Relaxed structures: amorphous SiO2/HfO2 with an oxide layer of 75% Mg and 25% Al

Each slab has the added oxide between SiO2 below and HfO2 above. Learned potentials melted, quenched and relaxed it. DFT then relaxed only its middle, for up to 12 steps.

A slab (Al2Hf24Mg6O105Si24), relaxed in r2SCAN:
161
Lattice="10.5 0 0 0 10.5 0 0 0 28" pbc="T T F"
O 6.974 1.133 5.153
O 4.211 0.313 5.334
O 9.504 0.503 5.343
O 8.792 3.213 5.343
O 1.548 0.157 5.377
Si 8.408 1.641 5.742
O 10.424 8.464 5.871
Si 5.689 0.572 6.004
Si 2.854 0.858 6.049
O 9.564 5.928 5.991
Si 0.152 10.073 6.037
O 3.076 2.492 6.124
Si 8.686 4.574 6.288
O 7.142 5.053 6.27
O 6.045 9.573 6.498
Si 9.586 7.378 6.768
O 4.683 4.481 6.887
O 8.088 7.968 6.867
O 5.433 1.809 7.04
Si 4.251 2.934 7.186
Si 5.97 5.375 7.333
O 8.391 1.663 7.376
O 5.741 6.997 7.413
Si 6.633 8.383 7.411
O 2.651 0.529 7.66
O 0.504 2.255 7.715
O 0.215 10.229 7.672
O 9.149 4.119 7.782
Si 9.465 2.589 8.178
Si 1.196 0.878 8.293
O 10.138 7.206 8.302
O 3.826 2.789 8.726
O 6.43 4.784 8.769
O 6.766 9.087 8.853
O 9.388 1.982 9.71
O 1.276 1.194 9.871
Si 10.491 7.243 9.906
O 1.068 6.018 10.245
Si 3.748 2.942 10.302
Si 6.38 4.503 10.344
Si 6.407 9.363 10.377
O 0.496 8.615 10.515
O 3.615 6.24 10.64
O 5.591 0.213 10.675
O 9.128 6.662 10.67
O 5.333 8.223 10.744
Si 0.095 1.872 10.817
O 5.098 3.647 10.769
O 7.708 3.725 10.768
O 2.458 3.839 10.821
Si 2.273 5.482 11.131
O 3.585 1.632 11.208
O 7.784 9.437 11.22
O 6.168 5.833 11.273
Si 4.863 6.885 11.438
O 10.285 3.398 11.523
Si 4.766 0.75 11.963
Si 8.698 3.592 12.042
O 0.577 1.166 12.198
Mg 0.685 9.604 12.16
Si 9.022 6.542 12.279
Mg 1.804 2.93 12.711
O 5.793 1.761 12.758
O 8.475 5.057 12.777
O 2.234 5.417 12.753
O 7.744 7.474 12.814
Si 8.02 9.136 12.811
O 10.389 6.855 13.002
O 4.68 6.969 13
O 4.012 10.273 12.994
O 8.401 2.418 13.069
O 9.553 9.326 13.274
Mg 6.405 5.873 13.38
O 7.095 10.065 13.697
O 3.257 2.239 13.851
O 1.61 9.213 13.996
Al 7.258 1.284 14.071
Al 4.948 2.601 14.077
O 1.079 3.86 14.329
O 5.777 4.133 14.274
Si 1.984 5.204 14.399
Hf 2.724 0.348 14.55
Hf 0.002 8.013 14.697
Mg 10.189 2.498 14.808
Mg 4.06 7.335 14.853
O 3.463 5.371 15.14
O 5.791 1.554 15.246
O 1.224 6.412 15.172
O 5.953 6.676 15.167
O 1.03 1.141 15.292
O 8.525 1.538 15.335
O 8.674 7.257 15.268
Si 7.3 7.117 16.054
Hf 5.405 4.8 16.15
O 3.308 0.721 16.439
O 3.37 7.993 16.643
O 4.047 3.293 16.74
O 0.303 8.307 16.703
O 6.877 8.465 16.777
O 10.355 2.973 16.931
O 7.199 5.731 16.923
O 6.799 3.25 17.119
Mg 1.736 6.885 17.073
Hf 1.385 1.323 17.3
Hf 5.204 1.524 17.26
Hf 8.536 1.788 17.262
O 10.012 0.46 17.761
O 7.087 0.606 17.822
O 1.785 5.14 18.067
O 5.129 5.16 18.276
O 4.874 10.321 18.301
Hf 3.453 8.925 18.405
O 1.832 10.268 18.437
Hf 0.014 9.095 18.482
Hf 3.51 4.042 18.563
Hf 0.061 4.178 18.558
Hf 7.265 4.548 18.64
O 9.06 5.411 18.646
Hf 6.72 9.225 18.552
O 1.735 2.658 18.896
O 4.937 2.544 19.038
O 8.663 2.909 19.022
O 1.664 7.813 18.987
O 8.647 8.413 18.979
O 5.187 7.942 19.067
O 3.428 3.897 20.657
O 6.939 3.894 20.66
O 10.435 3.896 20.66
O 3.431 9.144 20.652
O 6.939 9.144 20.654
O 10.434 9.145 20.653
O 6.936 1.367 20.849
O 6.932 6.615 20.849
O 3.43 1.367 20.852
O 10.432 1.368 20.855
O 3.434 6.616 20.852
O 10.431 6.615 20.853
Hf 1.681 2.483 21.143
Hf 5.182 2.481 21.136
Hf 8.684 2.485 21.141
Hf 1.681 7.731 21.134
Hf 5.183 7.731 21.137
Hf 8.682 7.733 21.135
Hf 3.431 5.145 22.244
Hf 6.932 5.147 22.243
Hf 10.431 5.146 22.246
Hf 3.431 10.392 22.239
Hf 6.934 10.396 22.239
Hf 10.432 10.393 22.24
O 1.684 3.849 22.62
O 5.179 3.85 22.608
O 8.687 3.85 22.618
O 1.684 9.096 22.609
O 5.183 9.099 22.608
O 8.685 9.099 22.61
O 1.681 1.038 22.67
O 5.183 1.04 22.662
O 8.682 1.042 22.668
O 1.681 6.292 22.667
O 5.184 6.293 22.67
O 8.678 6.294 22.667

A slab (Al2Hf24Mg6O105Si24), relaxed in r2SCAN:
161
Lattice="10.5 0 0 0 10.5 0 0 0 28" pbc="T T F"
O 3.003 5.303 5.094
O 2.218 7.992 5.128
O 0.328 6.162 5.327
O 0.389 10.054 5.364
O 3.948 2.685 5.648
Si 1.937 6.441 5.632
O 3.007 0.001 5.657
O 8.006 0.011 5.785
Si 4.059 4.326 5.94
O 5.602 4.932 5.874
O 9.13 8.247 5.853
Si 1.809 9.397 5.89
O 8.254 5.712 6.092
Si 9.46 9.825 6.148
Si 9.542 6.713 6.205
Si 3.913 1.186 6.367
O 5.473 0.71 6.522
Si 6.841 5.403 6.872
Si 6.946 0.243 7.028
O 2.064 6.485 7.257
O 3.537 4.511 7.421
O 1.465 8.93 7.452
O 9.767 10.467 7.638
O 6.519 6.773 7.695
O 10.076 6.903 7.732
O 3.166 1.264 7.812
O 7.048 4.171 7.927
O 6.835 9.361 7.899
O 7.665 1.368 7.98
Si 1.074 7.456 8.093
Si 9.141 1.09 8.654
Si 6.793 7.977 8.754
O 10.055 2.446 8.89
Si 3.466 4.252 8.964
O 4.834 3.452 9.297
O 2.025 3.615 9.255
Si 3.081 0.808 9.435
Si 6.407 3.85 9.379
O 3.408 9.711 9.536
O 3.497 5.669 9.737
O 1.331 7.391 9.653
O 8.099 7.846 9.684
O 5.476 8.065 9.687
Si 0.83 2.692 9.84
O 1.597 1.246 10.003
O 9.023 0.449 10.109
O 6.421 5.227 10.249
O 7.203 2.734 10.267
Si 2.455 6.626 10.486
Si 4.332 8.797 10.525
O 4.112 1.356 10.588
O 9.649 6.08 10.781
O 0.218 3.572 11.098
Si 8.652 7.345 11.119
O 3.363 7.69 11.231
Si 0.124 5.103 11.642
O 1.711 5.692 11.587
Si 6.578 5.446 11.839
O 4.956 9.494 11.817
Si 7.263 2.641 11.887
Mg 8.999 10.48 11.898
O 7.387 6.818 12.022
Si 4.178 1.922 12.129
O 9.254 8.509 12.074
O 3.196 3.132 12.299
O 7.513 4.192 12.403
O 5.73 2.464 12.458
O 8.164 1.607 12.726
Mg 3.31 4.944 12.725
O 5.264 5.345 12.764
O 10.241 5.335 13.156
O 4.056 0.789 13.308
Si 4.391 9.688 13.348
O 3.044 8.963 13.818
Mg 9.334 8.114 14.048
Mg 5.971 3.926 14.052
O 5.625 9.109 14.237
O 2.357 5.184 14.401
Al 0.746 5.85 14.469
O 9.273 10.156 14.487
O 0.695 7.619 14.682
Mg 8.092 1.714 14.877
O 7.942 6.873 14.924
O 7.584 3.654 15.15
Al 2.015 8.726 15.182
Hf 6.097 7.551 15.35
O 4.682 3.282 15.39
O 4.667 6.237 15.409
O 10.355 5.059 15.716
O 1.18 10.291 15.762
Si 10.09 10.403 15.861
Hf 3.412 4.81 16.043
O 6.676 0.891 16.21
Hf 8.369 5.18 16.157
O 9.422 1.256 16.559
O 2.869 8.615 16.715
Hf 5.236 2.131 16.899
O 1.869 3.536 16.892
O 6.489 8.706 16.925
O 9.509 9.321 16.984
O 6.564 5.898 17.122
O 2.371 6.051 17.239
O 9.547 6.586 17.478
Hf 7.779 10.257 17.523
Mg 2.151 10.337 17.606
O 9.196 3.938 17.696
Hf 0.537 5.095 17.704
O 3.655 1.201 17.839
O 6.628 2.972 17.982
O 4.225 3.803 18.029
Hf 2.806 7.622 18.512
Hf 9.766 2.28 18.619
Hf 2.51 2.762 18.618
Hf 6.104 4.688 18.724
Hf 6.221 7.67 18.705
Hf 9.918 8.002 18.742
O 1.213 8.925 18.707
O 1.021 1.194 18.788
O 4.506 8.654 18.872
O 7.947 8.803 19.001
O 8.221 0.987 19.064
O 0.789 3.703 19.194
O 4.649 6.13 19.153
O 0.907 6.455 19.221
O 7.588 6.022 19.293
O 2.693 2.24 20.809
O 6.19 2.24 20.805
O 9.691 2.242 20.806
O 2.693 7.487 20.792
O 6.197 7.491 20.791
O 9.7 7.488 20.79
O 2.696 4.958 20.992
O 6.195 4.961 20.984
O 9.695 4.96 20.99
O 2.694 10.213 20.996
O 6.193 10.214 21
O 9.696 10.214 20.994
Hf 0.945 0.829 21.288
Hf 4.444 0.83 21.292
Hf 7.945 0.83 21.289
Hf 0.946 6.075 21.272
Hf 4.445 6.077 21.271
Hf 7.945 6.078 21.27
Hf 2.695 3.493 22.39
Hf 6.194 3.496 22.385
Hf 9.693 3.494 22.388
Hf 2.694 8.736 22.38
Hf 6.195 8.738 22.381
Hf 9.697 8.737 22.378
O 0.944 7.439 22.748
O 4.448 7.444 22.743
O 7.947 7.445 22.743
O 0.94 2.195 22.762
O 4.446 2.198 22.766
O 7.942 2.2 22.761
O 0.945 4.638 22.806
O 4.446 4.642 22.806
O 7.942 4.644 22.804
O 0.945 9.882 22.809
O 4.441 9.885 22.815
O 7.948 9.886 22.81

A slab (Al2Hf24Mg6O105Si24), relaxed in r2SCAN:
161
Lattice="10.5 0 0 0 10.5 0 0 0 28" pbc="T T F"
O 5.545 3.432 5.236
O 0.218 3.483 5.231
O 7.656 1.917 5.305
O 2.867 2.865 5.269
O 0.972 0.906 5.368
O 0.403 8.743 5.425
O 8.999 10.304 5.424
O 10.279 6.094 5.542
O 8.203 4.44 5.641
Si 1.363 2.436 5.758
Si 7.058 3.302 5.853
Si 0.024 10.211 5.946
Si 9.795 4.607 5.992
O 2.228 7.192 5.954
Si 4.264 2.882 6.115
Si 7.805 0.562 6.17
Si 0.621 7.326 6.165
O 6.435 10.212 6.165
O 4.045 9.175 6.415
O 4.459 1.349 6.644
Si 5.028 10.358 6.948
Si 3.308 7.849 6.963
O 4.31 6.599 7.253
O 1.403 2.57 7.38
O 6.815 3.069 7.424
O 4.238 3.925 7.373
O 10.083 4.404 7.603
O 0.079 10.281 7.583
O 8.265 0.832 7.715
O 0.199 7.421 7.749
O 2.075 5.135 7.785
Si 3.682 5.298 8.007
Si 1.043 3.939 8.179
O 2.537 8.238 8.352
O 5.268 10.115 8.527
Si 9.358 0.05 8.636
Si 6.673 3.387 9.021
Si 1.14 7.766 9.05
O 8.533 9.25 9.145
O 6.292 4.913 9.314
O 5.69 2.223 9.636
O 4.029 5.564 9.56
O 9.83 1.039 9.784
O 1.157 3.631 9.775
O 7.045 7.103 9.814
O 8.077 3.166 9.855
Si 5.515 6.289 9.981
O 4.727 7.87 9.99
Si 5.086 9.42 9.971
O 1.228 6.58 10.058
O 0.532 8.993 10.055
Si 7.735 8.449 10.28
O 4.195 0.078 10.685
Si 4.803 1.618 10.848
O 3.575 2.678 10.933
O 6.543 9.455 10.903
Si 2.021 3 11.048
Mg 0.575 5.368 11.222
Si 10.28 1.229 11.289
Si 8.491 3.629 11.341
O 1.333 1.579 11.402
O 9.23 5.051 11.456
O 8.84 8.153 11.463
Si 10.35 8.82 11.517
O 5.636 6.032 11.669
O 9.364 2.361 12
O 10.057 10.354 12.132
O 5.644 1.412 12.205
O 1.694 4.104 12.155
O 7.296 3.873 12.401
O 0.726 8.026 12.614
Mg 7.694 5.781 12.677
Mg 6.184 10.147 13.002
Si 4.813 6.023 13.055
Mg 6.7 2.426 13.386
O 4.053 7.428 13.389
O 3.997 4.729 13.579
Mg 2.276 3.938 13.967
O 6.017 5.934 14.213
O 8.787 6.433 14.152
Si 0.65 8.37 14.232
O 7.444 0.762 14.258
O 6.71 8.539 14.252
Mg 9.362 0.485 14.419
O 9.656 9.073 14.408
O 2.123 1.955 14.623
O 1.696 9.539 14.608
O 4.762 10.242 14.556
Al 8.29 7.991 14.792
O 0.491 4.239 14.868
Hf 4.863 8.092 15.047
O 5.886 2.813 15.075
O 0.764 7.022 15.072
Al 10.067 5.725 15.166
Hf 2.972 0.289 15.439
Hf 5.043 4.545 15.483
Hf 6.261 0.926 15.955
O 9.822 1.511 16.104
Hf 0.905 2.713 16.099
O 3.135 4.084 16.118
O 4.346 6.507 16.254
O 8.407 8.199 16.509
O 3.673 9.039 16.534
O 9.194 5.349 16.648
O 4.45 1.369 16.693
O 1.963 1.2 17.149
O 7.346 1.845 17.254
O 6.226 9.684 17.371
O 5.659 4.649 17.475
Hf 3.226 5.426 17.752
O 1.345 5.784 17.792
O 0.21 3.221 17.953
Hf 9.052 1.872 18.087
Hf 7.851 8.698 18.213
Hf 3.448 1.76 18.29
Hf 10.094 5.169 18.334
Hf 4.555 8.723 18.305
O 6.227 7.368 18.541
Hf 6.836 5.476 18.753
O 8.733 10.492 18.823
O 3.358 3.673 18.893
O 8.391 3.808 18.917
O 8.63 6.751 18.914
O 3.565 7.076 18.906
O 3.653 10.419 18.977
O 4.873 1.799 20.553
O 10.124 1.8 20.555
O 4.876 5.301 20.556
O 10.126 5.301 20.556
O 4.876 8.8 20.556
O 10.125 8.8 20.555
O 2.347 1.798 20.75
O 7.597 1.798 20.749
O 2.346 5.296 20.75
O 7.598 5.297 20.751
O 2.347 8.796 20.751
O 7.597 8.797 20.751
Hf 3.46 0.047 21.038
Hf 8.711 0.047 21.038
Hf 3.461 3.547 21.038
Hf 8.712 3.546 21.039
Hf 3.462 7.047 21.04
Hf 8.711 7.048 21.039
Hf 0.875 1.796 22.139
Hf 6.124 1.796 22.139
Hf 0.875 5.295 22.141
Hf 6.126 5.295 22.14
Hf 0.875 8.794 22.14
Hf 6.125 8.795 22.139
O 10.079 0.049 22.512
O 4.829 0.051 22.512
O 4.83 3.55 22.511
O 10.079 3.549 22.513
O 4.828 7.05 22.514
O 10.079 7.051 22.515
O 2.021 0.045 22.561
O 7.27 0.045 22.561
O 2.021 3.546 22.564
O 7.271 3.545 22.563
O 2.02 7.043 22.563
O 7.27 7.045 22.563

A slab (Al2Hf24Mg6O105Si24), relaxed in r2SCAN:
161
Lattice="10.5 0 0 0 10.5 0 0 0 28" pbc="T T F"
O 1.528 5.65 5.134
O 10.086 7.745 5.233
O 2.357 2.89 5.335
O 7.409 8.107 5.322
O 4.692 8.739 5.275
O 2.846 0.21 5.383
O 0.362 1.265 5.409
O 3.949 4.829 5.759
Si 0.961 7.053 5.815
O 2.122 8.178 5.754
O 8.904 10.155 5.803
Si 1.901 1.433 5.897
Si 2.369 4.428 5.889
O 8.444 2.309 6.035
O 6.804 4.389 6.047
Si 8.849 8.543 5.955
Si 3.306 9.261 5.981
Si 5.981 8.136 6.085
Si 9.491 1.085 6.255
Si 5.364 5.053 6.529
O 5.612 6.641 6.568
Si 8.04 3.655 6.858
O 9.398 4.539 7.11
O 1.598 4.3 7.344
O 0.579 6.617 7.333
O 6.166 9.104 7.393
O 1.927 1.31 7.53
O 8.875 8.168 7.529
O 3.611 9.394 7.581
O 9.86 1.13 7.842
Si 0.256 5.11 7.848
O 5.057 4.369 7.959
O 7.438 3.297 8.335
Si 4.966 9.235 8.472
Si 0.757 1.27 8.646
Si 8.547 8.827 9.041
O 7.973 10.298 9.05
Si 6.216 4.159 9.105
Mg 7.03 1.368 9.296
O 5.193 0.115 9.383
O 0.229 5.118 9.44
O 4.934 7.971 9.458
O 1.181 0.027 9.59
O 0.412 2.552 9.578
O 6.873 5.434 9.633
O 7.537 7.839 9.904
O 9.845 8.672 10.04
O 5.846 2.931 10.179
Si 0.102 3.873 10.495
Si 6.072 7.838 10.642
O 3.349 9.721 11.02
Si 1.857 10.345 11.038
Si 4.846 10.309 11.006
O 9.147 4.202 11.122
Mg 7.984 5.984 11.12
O 5.911 9.234 11.487
O 2.054 1.315 11.617
O 1.297 3.876 11.6
O 6.034 6.698 11.691
Si 9.902 8.769 11.662
O 5.137 1.112 11.848
Si 5.337 2.725 11.78
O 3.83 3.289 11.9
O 0.999 9.287 11.977
Si 2.313 2.773 12.258
O 9.574 7.334 12.321
O 8.993 9.917 12.342
O 9.081 2.015 12.398
Al 8.46 3.642 12.749
O 6.552 3.034 12.78
O 7.783 5.37 13.009
Si 9.294 0.735 13.318
Mg 5.97 6.308 13.556
O 1.952 2.631 13.799
O 9.728 4.152 13.966
O 4.471 5.278 13.983
O 0.142 0.481 14.114
Hf 9.369 6.106 14.052
Mg 1.367 9.552 14.173
O 8.074 0.922 14.453
Mg 1.076 4.188 14.517
Mg 6.272 1.96 14.649
O 0.94 6.144 14.555
O 4.348 2.2 14.86
O 3.054 10.273 14.871
O 5.932 7.77 14.96
Hf 4.465 4.12 15.433
O 6.091 0.044 15.578
O 3.072 7.566 15.561
O 0.605 8.422 15.638
O 8.413 8.999 15.575
Hf 2.571 1.614 15.686
O 8.373 6.305 15.662
Hf 4.47 9.049 15.733
Si 7.689 10.428 15.723
O 6.435 3.656 15.781
Si 1.563 7.076 15.76
O 2.365 3.849 15.932
Al 7.335 7.637 16.026
O 0.953 0.796 16.878
O 8.375 0.426 17.105
O 1.38 6.193 17.137
Hf 10.288 9.555 17.229
O 4.521 4.654 17.42
O 3.297 1.959 17.532
O 4.388 9.706 17.511
O 6.844 7.643 17.654
Hf 6.568 3.985 17.795
Hf 2.554 4.499 17.915
O 8.33 3.162 18.217
O 9.487 8.073 18.297
O 1.311 8.871 18.274
O 5.941 2.262 18.398
Hf 4.582 0.737 18.736
O 1.241 3.304 18.696
Hf 1.224 1.403 18.858
Hf 7.95 1.393 18.912
Hf 0.871 7.077 19.019
Hf 8.01 6.881 19.051
O 9.868 0.511 19.246
O 6.692 5.37 19.28
O 2.5 5.796 19.398
O 9.762 5.837 19.416
O 6.404 0.118 19.473
O 2.779 0.381 19.529
O 1.039 1.613 21.084
O 4.54 1.612 21.086
O 8.042 1.615 21.085
O 1.042 6.861 21.084
O 4.54 6.862 21.081
O 8.04 6.864 21.083
O 1.044 4.336 21.28
O 4.542 4.335 21.281
O 8.042 4.337 21.279
O 1.046 9.587 21.282
O 4.543 9.585 21.281
O 8.042 9.587 21.28
Hf 2.795 0.2 21.571
Hf 6.293 0.201 21.57
Hf 9.794 0.2 21.568
Hf 2.793 5.45 21.568
Hf 6.292 5.451 21.567
Hf 9.793 5.45 21.566
Hf 1.043 2.864 22.669
Hf 4.543 2.865 22.67
Hf 8.043 2.865 22.669
Hf 1.044 8.114 22.668
Hf 4.542 8.113 22.668
Hf 8.041 8.115 22.668
O 2.79 1.572 23.041
O 6.292 1.572 23.041
O 9.793 1.568 23.041
O 2.795 6.822 23.038
O 6.291 6.821 23.038
O 9.791 6.819 23.038
O 2.793 4.013 23.098
O 6.293 4.012 23.095
O 9.793 4.01 23.091
O 2.793 9.262 23.1
O 6.292 9.262 23.096
O 9.793 9.259 23.091

A slab (Al2Hf24Mg6O105Si24), relaxed in r2SCAN:
161
Lattice="10.5 0 0 0 10.5 0 0 0 28" pbc="T T F"
O 2.196 9.582 5.151
O 3.457 1.497 5.29
O 4.907 9.695 5.309
O 2.229 6.995 5.436
O 3.56 4.339 5.533
O 10.252 8.343 5.666
Si 3.481 10.419 5.721
Si 1.383 8.343 5.87
O 7.583 8.795 5.921
Si 3.714 2.834 6.22
Si 2.72 5.62 6.2
O 10.402 2.577 6.431
Si 6.082 9.27 6.386
O 9.355 0.16 6.506
O 1.267 4.969 6.521
Si 9.071 9.065 6.577
O 5.261 2.635 6.74
O 6.335 0.138 7.201
Si 0.986 3.529 7.195
O 5.471 8.047 7.25
Si 9.438 1.567 7.287
O 2.467 2.821 7.317
O 7.912 2.169 7.44
O 3.667 6.087 7.446
O 3.37 10.364 7.362
O 1.453 8.596 7.476
Si 6.341 1.71 7.557
O 9.073 8.654 8.166
Si 4.519 7.212 8.259
Si 2.511 9.425 8.38
O 0.241 3.894 8.568
O 10.253 1.353 8.681
O 9.43 6.233 8.906
O 3.45 8.221 8.97
O 5.807 1.749 9.118
O 5.336 6.452 9.381
O 1.794 10.412 9.359
Si 0.017 5.181 9.534
Si 9.101 7.718 9.476
Si 0.656 0.926 9.917
O 1.417 5.777 10.088
O 7.624 7.707 10.12
Si 5.073 1.504 10.55
O 1.351 2.234 10.498
Si 6.46 6.645 10.586
O 10.257 8.117 10.569
O 7.186 5.185 10.709
O 4.385 10.487 10.673
O 3.865 2.574 10.829
Mg 2.816 7.079 10.778
O 9.829 4.654 10.964
O 10.488 0.09 11.124
O 2.212 8.945 11.393
Si 0.51 9.132 11.633
Si 2.49 2.299 11.671
Si 8.332 4.641 11.719
O 6.08 1.645 11.776
O 5.618 7.182 11.792
Si 3.434 10.003 11.936
Mg 1.168 4.989 11.957
O 8.109 3.134 12.202
O 2.635 0.84 12.396
O 2.652 6.329 12.495
O 1.947 3.376 12.696
Si 6.862 2.403 12.996
O 8.434 5.665 12.952
O 4.239 9.354 13.149
O 0.291 8.848 13.154
Mg 5.734 7.984 13.489
O 7.487 1.135 13.836
O 6.04 3.429 13.881
O 0.744 5.504 13.871
Si 2.289 6.131 14.044
Mg 1.47 3.617 14.717
Hf 9.335 5.591 14.691
O 3.062 4.943 14.764
Al 0.803 8.598 14.83
O 6.486 9.242 14.828
Mg 4.985 4.704 14.887
O 5.856 6.573 14.902
O 2.234 7.465 14.979
O 2.029 10.002 14.964
Mg 4.071 10.089 14.986
Si 6.875 0.291 15.071
O 9.786 3.723 15.166
O 9.88 7.505 15.155
O 10.478 1.135 15.399
O 2.597 2.04 15.373
O 5.438 0.983 15.514
Si 1.524 0.858 15.644
O 7.78 0.643 16.407
O 8.359 5.826 16.484
Hf 6.003 7.491 16.615
Hf 9.577 2.41 16.728
O 4.345 8.937 16.669
O 4.458 3.663 16.773
O 0.742 8.783 16.823
O 7.697 3.229 16.931
O 1.119 3.398 16.906
O 0.884 6.2 16.935
O 4.22 6.406 16.919
O 7.848 8.433 17.033
Hf 5.923 2.183 17.187
Al 2.798 2.537 17.222
Hf 2.544 7.409 17.205
Hf 9.6 7.361 17.224
O 1.694 0.86 17.319
O 4.052 1.358 17.792
O 6.28 6.011 18.134
O 9.594 0.727 18.195
Hf 7.901 4.775 18.305
Hf 7.886 10.014 18.278
Hf 0.893 4.793 18.394
Hf 4.426 4.967 18.384
Hf 0.699 10.043 18.423
Hf 4.51 10.024 18.418
O 6.282 0.723 18.537
O 9.662 3.447 18.672
O 9.573 5.972 18.722
O 2.605 6.054 18.737
O 2.713 3.488 18.821
O 6.06 8.743 18.81
O 2.628 8.92 18.759
O 6.064 3.544 18.876
O 9.629 8.734 18.864
O 0.879 4.655 20.499
O 4.378 4.654 20.501
O 7.881 4.656 20.5
O 0.879 9.903 20.481
O 4.375 9.902 20.481
O 7.878 9.903 20.483
O 0.88 2.132 20.69
O 4.383 2.13 20.69
O 7.882 2.132 20.691
O 0.879 7.377 20.682
O 4.38 7.378 20.684
O 7.88 7.377 20.683
Hf 2.632 3.246 20.986
Hf 6.131 3.246 20.986
Hf 9.631 3.248 20.986
Hf 2.63 8.495 20.966
Hf 6.13 8.494 20.966
Hf 9.63 8.493 20.966
Hf 0.881 0.657 22.069
Hf 4.381 0.656 22.069
Hf 7.882 0.657 22.07
Hf 0.88 5.913 22.079
Hf 4.38 5.914 22.08
Hf 7.88 5.914 22.08
O 2.631 9.869 22.434
O 6.129 9.868 22.433
O 9.633 9.867 22.434
O 2.631 1.807 22.505
O 6.133 1.806 22.508
O 9.631 1.806 22.508
O 2.628 4.622 22.454
O 6.13 4.622 22.454
O 9.629 4.622 22.455
O 2.629 7.063 22.499
O 6.13 7.064 22.501
O 9.63 7.063 22.501

A slab (Al2Hf24Mg6O105Si24), relaxed in r2SCAN:
161
Lattice="10.5 0 0 0 10.5 0 0 0 28" pbc="T T F"
O 2.8 1.732 5.054
O 3.78 4.45 5.148
O 2.109 9.531 5.287
O 5.702 6.305 5.403
O 2.849 6.98 5.48
Si 3.501 2.99 5.837
Si 4.111 5.93 5.798
O 8.087 7.658 5.873
Si 2.239 0.499 5.985
Si 1.842 8.138 6.129
O 0.204 7.961 6.185
O 4.866 2.257 6.327
O 8.111 5.045 6.275
Si 7.133 6.383 6.275
O 0.777 1.049 6.412
O 9.102 10.183 6.39
Si 9.228 8.556 6.642
O 8.94 2.442 6.7
Si 9.775 1.052 6.999
O 2.535 3.349 7.101
O 3.264 0.193 7.266
Si 8.142 3.76 7.301
O 4.159 5.885 7.422
O 6.579 3.515 7.578
O 2.259 8.384 7.697
Si 5.511 2.351 7.801
O 6.653 6.576 7.817
O 4.837 8.443 7.831
O 8.918 8.432 8.233
Si 3.508 9.333 8.161
Si 5.133 6.892 8.266
O 6.283 1.079 8.447
O 9.939 0.973 8.619
Si 2.794 3.078 8.671
O 8.663 4.085 8.811
O 4.367 2.756 8.87
O 1.804 1.934 9.257
O 2.458 4.407 9.527
O 3.694 9.965 9.62
Si 0.535 1.104 9.809
O 5.046 6.69 9.837
Si 8.526 8.553 9.784
Si 6.859 0.793 9.923
O 7.891 10.069 9.993
Si 8.025 3.851 10.289
O 6.771 4.854 10.336
O 7.458 7.483 10.321
O 1.03 10.143 10.292
O 7.392 2.302 10.427
O 9.858 8.224 10.623
Si 6.357 6.384 10.733
Si 2.344 4.962 11.048
O 2.837 6.508 11.023
O 5.67 0.537 11.051
O 10.269 1.761 11.081
Si 4.082 10.346 11.159
Si 0.393 9.156 11.436
O 0.781 4.974 11.481
O 8.881 4.176 11.643
O 4.112 8.868 11.838
O 3.273 0.935 11.963
O 3.125 4.017 12.115
Si 3.028 7.679 12.16
O 1.554 8.384 12.22
Mg 6.493 2.048 12.321
O 6.055 6.348 12.295
Si 9.698 1.113 12.532
Si 10.091 4.936 12.539
O 9.989 10.015 12.452
O 8.188 1.426 12.881
Mg 2.236 2.236 12.929
Mg 4.627 5.072 13.023
O 9.411 6.276 13.094
O 6.331 3.738 13.248
Mg 7.552 5.629 13.266
O 3.528 6.887 13.438
O 0.314 1.693 13.56
O 0.054 4.261 13.99
O 4.148 4.712 14.852
O 2.122 2.542 15.008
Al 0.196 2.765 14.981
Hf 7.11 3.363 15.096
O 7.969 5.097 15.077
Mg 3.029 6.235 15.123
Mg 10.029 5.927 15.158
Al 3.7 3.19 15.439
O 5.202 2.229 15.474
O 8.823 2.34 15.466
O 1.297 6.935 15.525
O 0.233 2.91 16.885
O 6.717 3.541 17.095
O 3.451 3.172 17.219
O 0.068 5.482 17.167
O 6.431 8.786 17.155
O 3.476 0.651 17.341
O 3.387 5.897 17.258
O 3.442 8.351 17.253
O 10.478 0.444 17.351
O 7.024 0.936 17.377
Hf 8.886 1.785 17.459
Hf 1.535 7.036 17.463
Hf 1.788 1.781 17.622
Hf 5.231 1.944 17.569
O 9.9 7.859 17.555
O 7.239 6.401 17.662
Hf 5.154 7.395 17.73
Si 8.581 7.16 18.264
O 8.747 3.35 18.755
Hf 0.048 4.396 18.757
Hf 3.457 4.547 18.789
Hf 6.938 4.583 18.779
O 1.535 8.621 18.838
Hf 10.271 9.595 18.85
Hf 3.351 9.714 18.786
Hf 6.801 9.87 18.767
O 1.738 3.256 19.016
O 5.221 3.37 19.057
O 8.702 0.533 19.242
O 5.165 0.619 19.237
O 5.197 5.859 19.207
O 8.34 8.488 19.193
O 1.686 0.586 19.281
O 1.67 5.814 19.253
O 8.903 5.897 19.294
O 5.085 8.582 19.281
O 3.428 4.684 20.936
O 6.928 4.683 20.938
O 10.428 4.685 20.94
O 3.429 9.932 20.937
O 6.928 9.933 20.938
O 10.427 9.934 20.936
O 3.429 1.96 21.133
O 6.929 1.961 21.134
O 10.428 1.961 21.134
O 3.429 7.211 21.134
O 6.93 7.21 21.134
O 10.43 7.212 21.13
Hf 1.677 0.848 21.419
Hf 5.179 0.847 21.421
Hf 8.677 0.849 21.421
Hf 1.678 6.098 21.422
Hf 5.178 6.098 21.422
Hf 8.679 6.098 21.421
Hf 3.429 3.434 22.52
Hf 6.928 3.435 22.522
Hf 10.429 3.434 22.522
Hf 3.429 8.684 22.521
Hf 6.93 8.683 22.521
Hf 10.429 8.683 22.52
O 1.678 2.287 22.944
O 5.178 2.288 22.946
O 8.679 2.289 22.946
O 1.682 4.728 22.894
O 5.175 4.729 22.895
O 8.675 4.73 22.896
O 1.677 7.538 22.946
O 5.179 7.538 22.946
O 8.681 7.537 22.946
O 1.677 9.978 22.892
O 5.178 9.978 22.894
O 8.677 9.978 22.894
